Relaxed point defects in MoW3 (Fm-3m)

Each is one defect in a periodic cell, named by the atoms that it adds and removes. Nearby atoms may have rearranged, and its site needn't be the most stable one. Unless it was free, the lattice is the bulk crystal's, which may come from another functional.

Cu in place of one W atom (CuMo16W47), relaxed in r2SCAN:
64
Lattice="-6.3288 6.3288 -6.3288 6.3288 6.3288 -6.3288 6.3288 -6.3288 -6.3288" pbc="T T T"
W 4.749 4.748 -17.401
W 3.167 3.165 -15.821
Mo 6.332 3.163 -15.82
Mo 3.165 6.33 -15.82
W 6.328 6.327 -15.816
W 1.586 1.584 -14.198
W 7.915 1.584 -14.238
W 1.584 4.75 -14.24
W 4.749 4.748 -14.237
W 1.586 7.913 -14.239
Mo 6.336 0.001 -12.657
W 9.496 0.003 -12.655
Mo 3.17 3.168 -12.658
W 6.333 3.165 -12.655
Mo 0.003 6.334 -12.657
W 3.167 6.332 -12.655
W 0.005 9.495 -12.655
W 7.915 -1.58 -11.074
W 1.586 -1.54 -11.074
W -1.538 1.584 -11.074
Cu 1.586 1.584 -11.074
W 4.711 1.584 -11.074
W 7.915 1.584 -11.074
W -1.58 4.75 -11.076
W 1.586 4.71 -11.074
W 4.752 4.75 -11.072
W -1.578 7.913 -11.074
W 1.586 7.913 -11.074
W 3.167 -3.163 -9.493
Mo 6.332 -3.161 -9.495
Mo 3.17 0 -9.49
W 6.333 0.004 -9.493
W -3.161 3.165 -9.493
Mo 0.002 3.168 -9.49
W 3.172 3.171 -9.487
Mo 6.336 3.168 -9.491
Mo -3.159 6.33 -9.495
W 0.005 6.332 -9.493
Mo 3.169 6.334 -9.491
W 4.749 -4.743 -7.911
W 1.584 -1.581 -7.908
W 4.749 -1.579 -7.911
W -1.58 1.583 -7.909
W 1.586 1.584 -7.949
W 4.752 1.586 -7.909
W -4.741 4.748 -7.911
W -1.577 4.748 -7.911
W 1.588 4.75 -7.908
W 4.751 4.75 -7.909
W -1.577 7.911 -7.911
Mo 3.165 -3.161 -6.328
W 6.328 -3.158 -6.332
Mo 0.003 0.001 -6.324
W 3.167 0.004 -6.327
Mo -3.159 3.163 -6.328
W 0.005 3.165 -6.327
Mo 3.169 3.168 -6.324
W -3.156 6.326 -6.332
W 1.586 -1.58 -4.745
W -1.579 1.584 -4.745
W 1.586 1.584 -4.745
W -1.577 4.748 -4.747
W 0.005 0.004 -3.164
Mo 0.002 0 -0.001

Cu in place of one Mo atom (CuMo15W48), relaxed in r2SCAN:
64
Lattice="-6.3288 6.3288 -6.3288 6.3288 6.3288 -6.3288 6.3288 -6.3288 -6.3288" pbc="T T T"
W 4.748 4.746 -17.4
W 3.168 3.167 -15.82
Mo 6.333 3.165 -15.819
Mo 3.166 6.331 -15.819
W 1.589 1.587 -14.241
W 4.752 1.584 -14.238
W 7.913 1.585 -14.239
W 4.751 4.749 -14.237
W 1.586 4.751 -14.238
W 1.586 7.911 -14.239
Cu 0.004 0.002 -12.656
W 3.129 0.002 -12.656
Mo 6.333 0.002 -12.656
W 9.537 0.002 -12.656
W 0.004 3.127 -12.656
Mo 3.17 3.168 -12.656
W 6.332 3.167 -12.656
Mo 0.004 6.331 -12.656
W 3.168 6.331 -12.656
W 0.004 9.536 -12.656
W 1.589 -1.583 -11.071
W 4.752 -1.58 -11.074
W 7.913 -1.58 -11.074
W -1.581 1.587 -11.071
W 1.589 1.587 -11.071
W 4.753 1.584 -11.074
W 7.913 1.585 -11.074
W 4.75 4.749 -11.076
W -1.578 4.751 -11.074
W 1.586 4.751 -11.074
W -1.578 7.911 -11.074
W 1.586 7.911 -11.074
W 3.168 -3.162 -9.492
Mo 6.333 -3.161 -9.494
W 0.004 0.002 -9.532
Mo 3.17 0.003 -9.49
W 6.332 0.002 -9.492
W -3.16 3.167 -9.492
Mo 0.005 3.168 -9.49
W 3.168 3.167 -9.492
Mo 6.333 3.165 -9.494
Mo -3.159 6.331 -9.493
W 0.003 6.331 -9.492
Mo 3.166 6.331 -9.494
W 4.748 -4.742 -7.912
W 1.586 -1.58 -7.908
W 4.751 -1.578 -7.909
W -1.578 1.584 -7.908
W 1.586 1.584 -7.908
W 4.75 1.582 -7.91
W -4.74 4.746 -7.912
W -1.577 4.749 -7.909
W 1.584 4.749 -7.91
W 4.748 4.746 -7.912
Mo 3.166 -3.161 -6.327
Mo 0.004 0.002 -6.327
W 3.168 0.002 -6.328
Mo -3.159 3.165 -6.327
W 0.003 3.166 -6.328
Mo 3.166 3.165 -6.327
W 1.586 -1.58 -4.747
W -1.578 1.584 -4.747
W 1.586 1.585 -4.747
W 0.004 0.002 -3.123
